Relaxed structures: Fm-3m Cu(100) on Fm-3m SrO(100)

2 cells of Cu(100) on 1 of SrO(100), with [010] along [011]; the film is strained by +2.0% and +2.0% in the plane and −3.0% along its normal. The learned potential PET-MAD placed the film on the substrate, for up to three pairs of terminations. DFT then relaxed up to 6 Å on each side of the interface, with the rest of the substrate held and the rest of the film rigid, and the same atoms of each slab alone.

The interface (Cu14O7Sr7), relaxed in r2SCAN+rVV10:
28
Lattice="3.6408 0 0 0 3.6408 0 0 0 43.2" pbc="T T F"
Sr 3.64 0 7.522
O 1.819 1.816 7.593
O 3.639 0.001 10.073
Sr 1.821 1.822 10.072
Sr 0 0 12.653
O 1.82 1.82 12.653
O 0 0 15.228
Sr 1.82 1.82 15.228
Sr 0 0 17.802
O 1.82 1.82 17.802
O 0.002 0.002 20.372
Sr 1.822 1.823 20.373
Sr 0.003 0.004 22.912
O 1.825 1.827 22.916
Cu 1.827 1.834 25.166
Cu 0.009 0.019 25.641
Cu 1.83 0.018 27.137
Cu 0.009 1.839 27.138
Cu 0.01 0.019 28.872
Cu 1.83 1.84 28.87
Cu 1.83 0.02 30.594
Cu 0.01 1.84 30.594
Cu 0.009 0.02 32.294
Cu 1.829 1.841 32.294
Cu 1.827 0.019 34.025
Cu 0.007 1.839 34.025
Cu 0.006 0.018 35.692
Cu 1.827 1.839 35.692

The strained slab of Fm-3m Cu(100) alone (Cu14), relaxed in r2SCAN+rVV10:
14
Lattice="3.6408 0 0 0 3.6408 0 0 0 24" pbc="T T F"
Cu 0.014 0.028 6.903
Cu 1.834 1.848 6.903
Cu 1.835 0.028 8.56
Cu 0.014 1.848 8.56
Cu 0.015 0.028 10.286
Cu 1.835 1.848 10.286
Cu 1.835 0.028 11.999
Cu 0.015 1.848 11.999
Cu 0.014 0.028 13.698
Cu 1.834 1.849 13.698
Cu 1.832 0.027 15.43
Cu 0.012 1.847 15.43
Cu 0.011 0.026 17.096
Cu 1.832 1.847 17.096
